Relaxed structures from a DFT study of interstitial O in amorphous In-Ga oxide (In:Ga = 3:1)

They can include metastable forms and reference structures, such as a clean host or a free molecule. Learned potentials proposed many of the starting structures, and made any amorphous part.

A periodic cell (Ga18In54O109), relaxed in r2SCAN:
181
Lattice="13.272 0 0 0 13.272 0 0 0 13.272" pbc="T T T"
O 8.668 7.316 0.076
O 5.854 2.377 0.204
O 8.567 4.738 0.286
O 9.222 9.832 0.281
O 5.187 12.908 0.277
O 3.259 2.281 0.439
O 3.679 5.185 0.369
O 11.439 2.751 0.538
O 1.121 6.984 0.487
O 3.517 10.438 0.732
O 5.885 7.241 0.807
In 12.182 0.559 0.894
Ga 12.721 10.695 0.943
In 9.514 11.751 0.998
Ga 7.411 6.113 1.125
In 12.762 4.212 1.244
O 6.334 10.327 1.242
In 6.954 0.756 1.273
O 11.306 5.768 1.258
In 12.543 7.572 1.279
In 9.628 2.789 1.528
In 4.716 3.703 1.494
O 1.53 3.998 1.648
Ga 9.116 8.598 1.654
In 4.928 8.902 1.927
O 6.463 4.713 2.01
O 11.343 11.316 2.012
In 4.166 12.079 1.959
In 2.031 1.879 2.064
In 2.323 6.006 2.065
O 0.053 9.434 2.168
O 10.818 8.188 2.342
O 0.27 0.796 2.479
O 10.672 1.104 2.533
O 8.448 6.898 2.573
O 3.169 7.934 2.613
O 8.363 12.341 2.643
O 7.993 1.975 2.665
Ga 10.155 6.042 2.703
O 5.757 0.023 2.899
O 9.395 4.354 2.951
O 2.892 0.09 3.081
O 3.74 2.769 3.084
O 0.483 6.659 3.117
O 12.269 3.715 3.156
O 8.292 9.398 3.167
In 6.91 11.018 3.308
O 3.831 5.371 3.476
O 4.816 10.683 3.454
In 7.488 3.819 3.62
O 5.902 7.99 3.673
In 1.491 8.679 3.716
In 11.604 10.049 3.669
In 12.139 1.834 3.929
O 2.007 10.746 3.92
In 9.132 0.429 4.003
In 1.046 12.674 4.059
In 4.766 1.292 4.224
Ga 7.682 7.884 4.171
In 12.919 5.135 4.447
O 10.854 6.144 4.45
Ga 3.542 3.949 4.685
In 4.413 6.995 4.694
O 5.907 3.147 4.796
O 12.521 11.75 4.779
O 1.606 4.337 4.958
O 0.463 1.127 5.074
O 13.096 9.069 5.054
O 10.391 9.263 5.139
In 3.625 11.319 5.132
O 10.758 0.998 5.237
O 7.878 6.098 5.155
O 7.734 1.022 5.424
O 9.696 11.921 5.427
O 2.579 7.721 5.473
O 3.316 2.304 5.628
O 9.061 3.569 5.612
Ga 9.556 5.311 5.553
O 7.085 11.038 5.572
O 4.65 13.08 5.745
O 12.228 3.493 5.938
In 11.513 7.729 5.918
O 7.938 8.63 5.915
Ga 9.003 10.264 5.96
Ga 11.3 12.568 6.128
O 3.909 5.17 6.203
O 13.062 6.316 6.239
Ga 0.248 10.524 6.203
O 1.637 11.859 6.239
In 1.091 2.638 6.263
In 6.677 12.91 6.446
In 1.885 5.849 6.488
O 5.487 7.428 6.533
In 7.261 2.834 6.552
O 4.267 10.059 6.576
Ga 7.025 6.438 6.827
In 10.459 2.307 6.869
In 6.226 9.421 6.863
O 10.344 6.009 7.076
O 12.123 11.194 7.263
In 3.934 1.364 7.45
O 6.557 4.683 7.382
In 2.978 8.732 7.433
O 11.46 0.527 7.6
O 6 1.526 7.611
In 12.251 4.87 7.681
O 1.072 9.603 7.683
O 1.043 4.21 7.768
Ga 4.752 4.672 7.823
O 1.767 1.428 7.911
O 11.352 8.411 7.917
O 9.265 10.331 7.868
O 8.681 2.304 8.126
O 1.954 6.992 8.197
In 1.598 12.604 8.15
O 7.775 7.046 8.387
Ga 11.1 10.188 8.435
O 6.982 12.542 8.45
O 3.856 3.231 8.456
O 11.157 3.374 8.548
O 3.629 12.757 8.48
In 0.139 8.075 8.836
In 9.852 7.046 8.92
O 6.112 10.106 8.854
O 4.854 5.82 9.265
O 12.202 6.311 9.261
In 7.2 1.318 9.439
In 1.95 3.152 9.373
O 3.775 8.578 9.377
In 8.398 11.425 9.505
In 5.191 12.02 9.535
In 11.849 0.649 9.564
O 10.536 11.541 9.628
In 9.595 3.533 9.884
O 0.565 12.617 9.942
In 3.046 6.643 10.011
O 12.346 9.567 10.025
In 6.824 6.006 10.058
O 0.104 2.062 10.207
Ga 5.312 9.095 10.203
O 7.581 3.18 10.441
O 8.952 5.674 10.398
O 8.529 0.056 10.47
O 5.609 0.5 10.647
O 9.814 8.474 10.589
O 1.972 4.895 10.657
O 1.031 7.498 10.724
O 11.286 12.142 10.722
O 10.562 1.727 10.889
O 6.451 7.915 11.024
O 2.806 2.268 11.132
In 13.087 5.785 11.096
O 7.575 10.578 11.205
O 11.12 4.485 11.252
O 4.812 10.693 11.265
In 13.181 11.092 11.295
In 1.358 0.724 11.438
Ga 11.434 8.684 11.431
O 1.805 10.186 11.655
In 12.165 2.777 11.829
O 3.717 7.455 11.915
In 8.19 8.764 11.919
Ga 9.31 0.621 12.016
O 6.107 5.249 11.955
O 2.962 12.852 11.971
In 4.417 1.16 12.232
O 11.73 7.064 12.246
Ga 3.252 11.1 12.309
In 7.266 3.51 12.443
In 9.989 5.813 12.427
In 1.883 8.318 12.449
O 0.222 4.375 12.548
In 2.263 3.84 12.592
In 6.42 11.402 12.719
Ga 4.914 6.387 12.78
O 12.358 9.579 12.765
O 0.363 1.607 12.99
O 8.609 1.991 13.098
O 10.591 13.094 13.099
O 0.075 12.094 13.232
O 7.949 12.735 13.2

A periodic cell (Ga18In54O109), relaxed in HSE06:
181
Lattice="13.272 0 0 0 13.272 0 0 0 13.272" pbc="T T T"
O 8.677 7.358 0.077
O 5.849 2.383 0.181
O 8.54 4.795 0.234
O 9.177 9.867 0.301
O 5.189 12.906 0.262
O 3.247 2.284 0.432
O 3.671 5.172 0.378
O 11.46 2.739 0.545
O 1.107 6.998 0.521
O 5.876 7.221 0.814
O 3.537 10.476 0.756
In 12.213 0.51 0.87
Ga 12.711 10.666 0.938
In 9.521 11.766 1.013
Ga 7.415 6.119 1.124
In 6.915 0.755 1.25
In 12.753 4.209 1.243
O 11.333 5.791 1.318
O 6.313 10.323 1.252
In 12.572 7.559 1.409
In 9.656 2.667 1.512
In 4.711 3.692 1.474
O 1.514 4.003 1.645
Ga 9.15 8.591 1.647
In 4.927 8.9 1.941
O 6.464 4.683 1.994
O 11.362 11.329 2.013
In 4.185 12.092 1.971
In 2.036 1.887 2.065
In 2.314 6.012 2.077
O 0.099 9.45 2.174
O 10.862 8.326 2.335
O 0.286 0.795 2.459
O 10.693 1.043 2.527
O 8.009 1.895 2.637
O 8.492 6.853 2.566
O 3.16 7.95 2.615
Ga 10.121 5.902 2.708
O 8.374 12.286 2.677
O 5.728 0.074 2.874
O 9.38 4.235 2.898
O 2.89 0.101 3.075
O 3.73 2.797 3.077
O 0.49 6.657 3.149
O 12.279 3.699 3.16
O 8.274 9.346 3.154
In 6.927 10.971 3.315
O 3.798 5.396 3.496
O 4.838 10.705 3.469
In 7.484 3.725 3.559
O 5.896 7.967 3.672
In 1.51 8.711 3.736
In 11.603 10.059 3.672
In 12.146 1.81 3.899
In 9.144 0.381 4.017
O 2.024 10.771 3.959
In 1.056 12.682 4.069
In 4.735 1.306 4.214
Ga 7.68 7.869 4.18
O 10.828 6.114 4.436
In 12.897 5.12 4.458
Ga 3.49 3.969 4.681
In 4.403 7.002 4.707
O 5.952 3.097 4.773
O 12.534 11.761 4.794
O 0.482 1.153 5.044
O 1.582 4.343 4.975
O 13.098 9.089 5.053
In 3.645 11.333 5.144
O 10.773 1.003 5.224
O 7.892 6.142 5.178
O 10.404 9.27 5.159
O 9.713 11.91 5.422
O 7.793 1.011 5.455
O 2.576 7.724 5.481
O 3.322 2.322 5.621
O 9.065 3.593 5.621
Ga 9.542 5.334 5.586
O 7.077 11.065 5.58
O 4.656 13.096 5.731
In 11.518 7.74 5.928
O 7.917 8.672 5.91
O 12.233 3.499 5.956
Ga 9.006 10.269 5.977
Ga 11.304 12.57 6.127
O 3.884 5.176 6.204
O 13.045 6.314 6.23
Ga 0.243 10.534 6.223
In 1.072 2.646 6.267
O 1.628 11.864 6.278
In 6.676 12.932 6.444
In 7.27 2.837 6.538
In 1.868 5.861 6.49
O 5.486 7.445 6.524
O 4.249 10.042 6.563
Ga 7.003 6.441 6.83
In 10.44 2.309 6.853
In 6.211 9.443 6.855
O 10.353 6.035 7.083
O 6.535 4.682 7.335
O 12.111 11.201 7.28
In 3.944 1.393 7.44
In 2.968 8.734 7.446
O 11.409 0.522 7.603
O 6.003 1.541 7.597
In 12.249 4.866 7.684
O 1.057 9.567 7.673
O 1.038 4.212 7.769
Ga 4.746 4.68 7.814
O 1.776 1.445 7.899
O 11.336 8.413 7.932
O 9.258 10.361 7.882
O 8.672 2.316 8.118
O 1.961 6.988 8.2
In 1.636 12.633 8.164
O 7.767 7.04 8.382
Ga 11.09 10.193 8.441
O 6.98 12.56 8.449
O 3.853 3.242 8.452
O 11.133 3.38 8.527
O 3.659 12.79 8.466
In 0.141 8.059 8.845
O 6.073 10.134 8.836
In 9.832 7.057 8.913
O 4.861 5.827 9.252
O 12.226 6.295 9.254
In 7.202 1.331 9.43
In 1.957 3.164 9.37
O 3.778 8.568 9.38
In 11.867 0.687 9.537
In 8.397 11.46 9.509
In 5.197 12.047 9.543
O 10.511 11.38 9.79
In 9.598 3.526 9.883
In 3.052 6.636 10.009
O 12.387 9.539 10.032
O 0.626 12.608 9.955
In 6.811 6.059 10.068
O 0.104 2.065 10.193
Ga 5.307 9.125 10.199
O 8.939 5.676 10.372
O 8.535 0.073 10.463
O 7.61 3.155 10.458
O 5.604 0.529 10.633
O 9.818 8.441 10.602
O 11.366 12.148 10.614
O 1.988 4.887 10.661
O 1.033 7.466 10.729
O 10.581 1.723 10.879
O 6.465 7.959 11.015
O 2.8 2.271 11.131
In 13.068 5.777 11.102
O 7.557 10.599 11.195
O 11.097 4.468 11.261
O 4.807 10.714 11.265
In 13.204 11.078 11.293
In 1.369 0.728 11.423
Ga 11.45 8.666 11.421
O 1.812 10.166 11.707
In 12.161 2.772 11.831
O 6.085 5.252 11.927
O 3.699 7.426 11.923
In 8.208 8.804 11.919
Ga 9.315 0.634 12.007
O 2.96 12.855 11.976
In 4.41 1.155 12.222
O 11.714 7.038 12.223
Ga 3.255 11.105 12.33
In 7.264 3.527 12.436
In 9.955 5.844 12.371
In 1.868 8.283 12.444
O 0.219 4.365 12.542
In 2.258 3.842 12.586
O 12.331 9.602 12.739
In 6.43 11.395 12.74
Ga 4.903 6.37 12.789
O 0.336 1.576 12.948
O 8.616 2.011 13.073
O 10.579 13.1 13.098
O 0.07 12.068 13.231
O 7.943 12.744 13.223

A periodic cell (Ga18In54O109, charge -1, net moment 1 μB), relaxed in r2SCAN:
181
Lattice="13.272 0 0 0 13.272 0 0 0 13.272" pbc="T T T"
O 8.667 7.297 0.044
O 5.887 2.383 0.233
O 0.155 12.052 0.249
O 8.578 4.741 0.273
O 9.082 9.827 0.315
O 5.241 12.944 0.309
O 3.348 2.342 0.423
O 11.465 2.62 0.41
O 3.691 5.201 0.355
O 1.12 6.788 0.398
O 3.578 10.435 0.744
In 12.284 0.532 0.806
O 5.893 7.268 0.79
Ga 12.687 10.598 1.02
In 9.549 11.719 0.96
Ga 7.403 6.112 1.095
In 12.786 4.072 1.167
O 11.307 5.617 1.183
In 6.984 0.783 1.292
In 12.554 7.413 1.263
O 6.312 10.37 1.27
In 9.708 2.806 1.546
In 4.705 3.714 1.5
O 1.536 3.977 1.633
Ga 9.096 8.572 1.658
O 0.262 9.211 1.825
In 1.988 1.82 1.881
In 4.902 8.91 1.919
O 6.461 4.717 1.996
In 2.306 5.977 2.038
In 4.201 12.076 1.954
O 11.272 11.143 2.093
O 10.763 7.973 2.242
O 0.257 0.789 2.524
O 10.697 1.072 2.5
O 8.39 6.892 2.556
O 3.127 7.928 2.58
O 8.396 12.343 2.607
O 8.046 1.984 2.704
Ga 10.172 6.081 2.654
O 5.807 0.008 2.926
O 9.405 4.382 2.924
O 2.915 0.098 3.034
O 3.703 2.76 3.063
O 12.245 3.654 3.104
O 0.458 6.625 3.1
O 8.282 9.397 3.184
In 6.916 11.044 3.298
O 3.816 5.361 3.443
O 4.817 10.683 3.476
In 7.503 3.85 3.606
In 1.399 8.695 3.639
O 5.857 7.975 3.653
In 12.161 1.79 3.933
O 1.965 10.751 3.898
In 9.138 0.468 3.957
In 11.279 10.388 3.989
In 1.081 12.713 4.046
Ga 7.64 7.854 4.133
In 4.721 1.288 4.184
In 12.878 5.091 4.41
O 10.87 6.112 4.423
Ga 3.457 3.941 4.63
In 4.361 6.992 4.671
O 5.974 3.071 4.777
O 12.557 11.871 4.846
O 1.568 4.334 4.939
O 12.979 9.18 4.978
O 0.456 1.113 5.139
O 7.873 6.067 5.117
O 10.22 9.06 5.121
In 3.602 11.313 5.117
O 10.76 0.978 5.25
O 9.87 11.705 5.208
O 2.526 7.74 5.434
O 7.874 0.944 5.532
Ga 9.57 5.319 5.534
O 3.314 2.314 5.608
O 9.082 3.572 5.618
O 7.12 11.035 5.583
O 4.656 13.076 5.71
O 12.225 3.486 5.944
In 11.54 7.732 5.919
O 7.807 8.556 5.906
Ga 8.918 10.173 5.944
O 3.879 5.176 6.149
O 13.058 6.31 6.201
Ga 0.242 10.563 6.2
O 1.669 11.861 6.237
Ga 11.265 12.602 6.179
In 1.087 2.651 6.284
In 7.274 2.825 6.54
In 1.864 5.864 6.47
O 5.425 7.406 6.537
In 6.65 12.905 6.467
O 4.241 10.078 6.585
Ga 7.027 6.476 6.786
In 10.45 2.328 6.888
In 6.166 9.401 6.882
O 10.35 6.055 7.049
O 6.559 4.703 7.329
O 12.088 11.21 7.264
In 3.953 1.41 7.429
In 2.949 8.726 7.401
O 6.018 1.508 7.607
O 1.043 9.576 7.616
O 11.138 0.458 7.701
In 12.269 4.899 7.69
O 1.06 4.242 7.753
Ga 4.756 4.732 7.771
O 9.22 10.306 7.779
O 1.817 1.45 7.901
O 11.348 8.459 7.931
In 1.656 12.641 8.137
O 8.659 2.328 8.158
O 1.948 7.004 8.191
O 3.889 3.28 8.418
O 7.772 7.06 8.364
O 3.714 12.794 8.436
O 11.083 3.479 8.523
Ga 11.06 10.239 8.481
O 7.033 12.539 8.48
In 9.856 7.066 8.9
In 0.14 8.121 8.877
O 6.127 10.107 8.868
O 4.858 5.868 9.228
O 12.228 6.344 9.272
In 7.227 1.303 9.442
In 2.007 3.209 9.386
O 3.759 8.622 9.354
In 8.391 11.283 9.482
In 5.211 12.027 9.547
In 10.851 0.185 9.695
O 10.486 11.387 9.81
In 9.553 3.613 9.888
In 6.812 6.042 10.039
In 3.052 6.691 10.013
O 0.997 12.378 10.019
O 12.413 9.608 10.055
O 0.306 2.251 10.235
Ga 5.273 9.121 10.228
O 8.719 0.047 10.414
O 8.934 5.691 10.385
O 7.557 3.143 10.481
O 9.787 8.471 10.569
O 5.73 0.433 10.725
O 2.052 4.942 10.674
O 1.067 7.523 10.752
O 10.403 1.857 10.94
O 6.438 7.938 11.005
O 2.934 2.262 11.11
In 13.108 5.828 11.136
O 7.527 10.58 11.217
O 12.378 13.162 11.167
O 11.148 4.543 11.251
O 4.76 10.717 11.27
In 1.34 0.767 11.38
Ga 11.396 8.783 11.411
In 13.167 11.18 11.402
In 12.183 2.743 11.663
O 1.725 10.161 11.846
O 6.116 5.28 11.945
O 3.753 7.52 11.917
In 8.17 8.757 11.917
Ga 9.224 0.662 12.119
O 2.933 12.896 12.128
In 4.44 1.164 12.236
O 11.768 7.185 12.285
Ga 3.194 11.124 12.345
In 7.256 3.536 12.465
O 0.229 4.321 12.485
In 10.035 5.832 12.453
In 1.901 8.277 12.546
In 2.282 3.822 12.55
O 11.956 9.955 12.688
In 6.4 11.415 12.732
Ga 4.91 6.4 12.778
O 10.628 13.035 12.998
O 0.622 1.647 13.158
O 8.569 1.995 13.209
O 7.977 12.747 13.17

A periodic cell (Ga18In54O109, charge -1, net moment 1 μB), relaxed in HSE06:
181
Lattice="13.272 0 0 0 13.272 0 0 0 13.272" pbc="T T T"
O 8.657 7.32 0.043
O 5.856 2.387 0.188
O 8.54 4.776 0.237
O 0.127 12.022 0.242
O 9.092 9.843 0.32
O 5.233 12.932 0.279
O 3.29 2.305 0.445
O 11.456 2.631 0.441
O 3.67 5.17 0.36
O 1.121 6.838 0.445
In 12.291 0.518 0.777
O 5.858 7.239 0.794
O 3.605 10.491 0.766
Ga 12.658 10.582 1.034
In 9.534 11.73 0.99
Ga 7.384 6.111 1.093
In 12.771 4.069 1.182
O 11.319 5.614 1.194
In 6.963 0.803 1.262
In 12.556 7.409 1.314
O 6.327 10.331 1.264
In 4.696 3.69 1.468
In 9.715 2.754 1.553
Ga 9.092 8.56 1.641
O 1.515 3.973 1.662
In 4.889 8.919 1.921
O 0.197 9.222 1.916
In 2.029 1.871 2.007
O 6.444 4.686 1.976
In 4.212 12.125 1.966
In 2.294 5.985 2.06
O 11.249 11.12 2.11
O 10.739 7.937 2.227
O 0.281 0.805 2.471
O 10.699 1.042 2.517
Ga 10.157 6.063 2.649
O 8.371 6.864 2.553
O 3.115 7.953 2.583
O 8.381 12.318 2.642
O 8.052 1.955 2.685
O 5.77 0.099 2.876
O 9.393 4.354 2.886
O 2.913 0.114 3.061
O 3.732 2.797 3.08
O 12.259 3.642 3.127
O 0.46 6.614 3.121
O 8.279 9.362 3.174
In 6.933 10.994 3.295
O 3.783 5.4 3.477
O 4.843 10.732 3.47
In 7.509 3.821 3.563
O 5.839 7.989 3.657
In 1.404 8.718 3.657
In 12.164 1.767 3.907
O 1.986 10.77 3.918
In 9.14 0.452 3.965
In 11.309 10.408 4.013
In 1.088 12.715 4.041
Ga 7.626 7.84 4.13
In 4.762 1.329 4.21
In 12.871 5.083 4.422
O 10.861 6.095 4.417
Ga 3.446 3.973 4.652
In 4.351 7.018 4.688
O 6.03 3.067 4.774
O 12.569 11.902 4.851
O 1.563 4.337 4.961
O 12.992 9.2 5.003
O 0.512 1.165 5.063
O 7.885 6.088 5.133
O 10.248 9.079 5.13
In 3.622 11.332 5.116
O 10.772 0.989 5.25
O 9.879 11.708 5.211
O 2.523 7.748 5.447
O 7.878 0.934 5.526
Ga 9.569 5.33 5.548
O 3.359 2.338 5.611
O 9.101 3.583 5.635
O 7.121 11.049 5.584
O 4.68 13.082 5.696
In 11.538 7.734 5.929
O 7.8 8.584 5.887
Ga 8.92 10.175 5.94
O 12.244 3.486 5.974
O 3.865 5.191 6.171
O 13.049 6.311 6.197
Ga 0.246 10.569 6.23
Ga 11.26 12.61 6.182
In 1.076 2.662 6.289
O 1.666 11.861 6.257
In 7.301 2.822 6.539
In 1.854 5.879 6.474
O 5.443 7.411 6.526
O 4.233 10.049 6.547
In 6.661 12.911 6.472
Ga 7.021 6.462 6.791
In 10.455 2.333 6.89
In 6.163 9.41 6.864
O 10.36 6.078 7.047
O 6.55 4.691 7.306
O 12.066 11.202 7.254
In 3.97 1.434 7.433
In 2.937 8.741 7.415
O 6.03 1.516 7.598
O 1.036 9.567 7.636
O 11.135 0.463 7.699
In 12.276 4.899 7.692
O 1.064 4.254 7.752
Ga 4.762 4.731 7.774
O 9.201 10.306 7.774
O 1.834 1.456 7.872
O 11.345 8.454 7.944
In 1.691 12.661 8.133
O 8.665 2.307 8.155
O 1.947 7.013 8.193
O 3.89 3.286 8.429
O 7.782 7.035 8.361
O 3.738 12.812 8.421
O 11.05 3.513 8.505
Ga 11.036 10.233 8.468
O 7.034 12.548 8.484
O 6.102 10.128 8.844
In 9.854 7.052 8.904
In 0.132 8.116 8.886
O 4.875 5.87 9.223
O 12.235 6.332 9.271
In 7.237 1.306 9.439
In 2.013 3.23 9.383
O 3.769 8.608 9.351
In 8.377 11.288 9.477
In 5.215 12.051 9.555
In 10.828 0.165 9.678
O 10.455 11.378 9.788
In 9.584 3.594 9.92
In 3.062 6.674 9.995
O 1.012 12.351 9.994
In 6.819 6.077 10.051
O 12.417 9.599 10.068
O 0.32 2.278 10.192
Ga 5.28 9.139 10.212
O 8.72 0.054 10.426
O 8.942 5.686 10.385
O 7.609 3.114 10.497
O 9.793 8.459 10.572
O 5.71 0.469 10.698
O 2.067 4.938 10.679
O 1.055 7.494 10.745
O 10.458 1.819 10.95
O 6.458 7.97 10.988
O 12.423 13.072 11.047
O 2.932 2.269 11.119
In 13.086 5.811 11.135
O 7.524 10.59 11.216
In 1.341 0.764 11.305
O 11.146 4.509 11.281
O 4.769 10.728 11.262
Ga 11.406 8.757 11.411
In 13.215 11.131 11.415
In 12.227 2.723 11.684
O 6.095 5.273 11.918
O 3.741 7.476 11.906
In 8.19 8.778 11.913
O 1.763 10.139 11.874
Ga 9.235 0.659 12.132
O 2.921 12.892 12.081
In 4.414 1.151 12.226
O 11.753 7.151 12.269
Ga 3.215 11.134 12.358
In 7.248 3.542 12.452
In 2.268 3.801 12.548
O 0.243 4.344 12.508
In 10.027 5.829 12.453
In 1.901 8.238 12.505
O 12.014 9.891 12.695
Ga 4.889 6.367 12.781
In 6.411 11.4 12.752
O 0.483 1.632 12.988
O 10.61 13.031 13.036
O 8.56 2.004 13.203
O 7.963 12.752 13.194

A periodic cell (Ga18In54O109, charge -2), relaxed in r2SCAN:
181
Lattice="13.272 0 0 0 13.272 0 0 0 13.272" pbc="T T T"
O 8.654 7.316 0.033
O 5.878 2.384 0.204
O 8.557 4.766 0.257
O 3.668 5.185 0.345
O 9.058 9.838 0.33
O 0.247 11.982 0.299
O 5.207 12.94 0.295
O 3.365 2.341 0.415
O 11.49 2.561 0.413
O 1.118 6.765 0.384
In 12.389 0.479 0.563
O 3.569 10.421 0.72
O 5.872 7.265 0.787
Ga 12.665 10.566 1.009
In 9.507 11.715 1.047
Ga 7.387 6.117 1.082
In 12.777 4.028 1.18
O 11.298 5.582 1.172
In 6.938 0.794 1.281
In 12.549 7.37 1.262
O 6.298 10.371 1.278
In 4.694 3.704 1.482
In 9.71 2.752 1.557
O 1.526 3.955 1.65
Ga 9.09 8.562 1.652
In 1.969 1.79 1.843
O 0.269 9.166 1.77
In 4.889 8.905 1.908
In 4.179 12.063 1.934
O 6.44 4.722 1.983
In 2.298 5.956 2.022
O 11.257 11.065 2.11
O 10.748 7.933 2.226
O 0.191 0.759 2.43
O 8.375 6.879 2.55
O 10.6 1.101 2.597
Ga 10.157 6.057 2.644
O 3.119 7.916 2.565
O 7.98 1.982 2.697
O 8.386 12.317 2.699
O 9.388 4.361 2.903
O 5.778 13.269 2.91
O 2.882 0.088 2.99
O 3.707 2.749 3.055
O 12.222 3.638 3.117
O 0.451 6.606 3.096
O 8.278 9.385 3.187
In 6.893 11.026 3.322
O 3.812 5.358 3.432
O 4.798 10.676 3.471
In 7.484 3.852 3.586
In 1.384 8.683 3.613
O 5.856 7.981 3.659
O 1.946 10.739 3.849
In 12.139 1.742 3.894
In 9.111 0.497 4.003
In 11.251 10.409 4.031
In 1.04 12.691 3.954
Ga 7.643 7.853 4.139
In 4.734 1.295 4.178
In 12.871 5.067 4.415
O 10.863 6.096 4.415
Ga 3.454 3.935 4.614
In 4.357 6.987 4.664
O 5.976 3.083 4.787
O 1.569 4.324 4.93
O 12.553 11.883 4.859
O 0.506 1.138 5.033
O 12.966 9.181 4.959
O 7.882 6.079 5.12
O 10.203 9.054 5.147
In 3.573 11.324 5.093
O 10.78 0.964 5.311
O 9.871 11.698 5.283
O 2.517 7.726 5.417
Ga 9.571 5.312 5.542
O 7.851 0.949 5.559
O 3.329 2.317 5.604
O 9.094 3.565 5.625
O 7.12 11.031 5.62
O 4.665 13.071 5.681
In 11.542 7.727 5.918
O 7.797 8.555 5.931
O 12.239 3.479 5.971
Ga 8.924 10.169 6.012
O 3.884 5.183 6.133
O 13.057 6.304 6.193
Ga 0.25 10.563 6.181
O 1.684 11.851 6.193
Ga 11.268 12.608 6.242
In 1.086 2.626 6.269
In 7.28 2.84 6.55
In 1.864 5.856 6.453
O 5.416 7.409 6.54
O 4.214 10.061 6.54
In 6.634 12.903 6.498
Ga 7.04 6.508 6.788
In 10.465 2.317 6.927
In 6.14 9.415 6.878
O 10.353 6.06 7.05
O 6.568 4.728 7.323
O 12.115 11.205 7.272
In 3.971 1.434 7.428
In 2.954 8.705 7.39
O 6.034 1.511 7.622
O 1.046 9.55 7.578
O 1.075 4.238 7.73
In 12.283 4.896 7.697
O 11.157 0.457 7.78
Ga 4.766 4.763 7.759
O 9.262 10.314 7.846
O 1.837 1.426 7.881
O 11.362 8.459 7.928
In 1.747 12.588 8.105
O 8.661 2.35 8.166
O 1.952 6.985 8.187
O 3.903 3.306 8.404
O 7.781 7.072 8.372
O 3.805 12.794 8.374
O 11.082 3.499 8.541
Ga 11.117 10.244 8.521
O 7.085 12.539 8.5
In 9.867 7.081 8.903
In 0.156 8.116 8.874
O 6.07 10.111 8.852
O 4.859 5.886 9.227
O 12.237 6.343 9.275
In 2.022 3.231 9.365
O 3.735 8.616 9.355
In 7.264 1.301 9.458
In 8.496 11.364 9.535
In 5.25 12.026 9.556
In 11.054 0.222 9.818
In 9.552 3.625 9.904
O 10.596 11.434 9.853
In 6.813 6.061 10.046
In 3.044 6.688 10.027
O 12.436 9.606 10.04
O 1.138 12.261 9.953
O 0.299 2.324 10.182
Ga 5.25 9.126 10.225
O 8.937 5.712 10.391
O 8.765 0.064 10.452
O 7.549 3.164 10.473
O 9.802 8.498 10.568
O 5.748 0.437 10.729
O 2.053 4.935 10.686
O 1.069 7.521 10.757
O 10.398 1.891 10.968
O 6.44 7.963 10.998
O 2.931 2.24 11.065
In 1.305 0.735 11.246
In 13.106 5.84 11.151
O 7.529 10.608 11.197
O 11.148 4.567 11.263
O 4.753 10.719 11.273
O 12.477 0.032 11.366
Ga 11.413 8.815 11.412
In 13.169 11.268 11.365
In 12.194 2.758 11.649
O 1.699 10.153 11.841
O 6.102 5.291 11.941
O 3.743 7.528 11.925
In 8.175 8.785 11.905
O 2.901 12.903 12.12
Ga 9.231 0.649 12.166
In 4.412 1.15 12.214
O 11.768 7.216 12.298
Ga 3.158 11.13 12.326
In 7.25 3.544 12.459
In 2.24 3.753 12.539
O 0.211 4.333 12.5
In 10.029 5.85 12.458
In 1.888 8.289 12.567
O 11.922 10.042 12.645
In 6.384 11.412 12.732
Ga 4.881 6.389 12.783
O 0.744 1.703 13.118
O 8.558 2.011 13.209
O 7.935 12.744 13.209
O 10.54 13.054 13.167
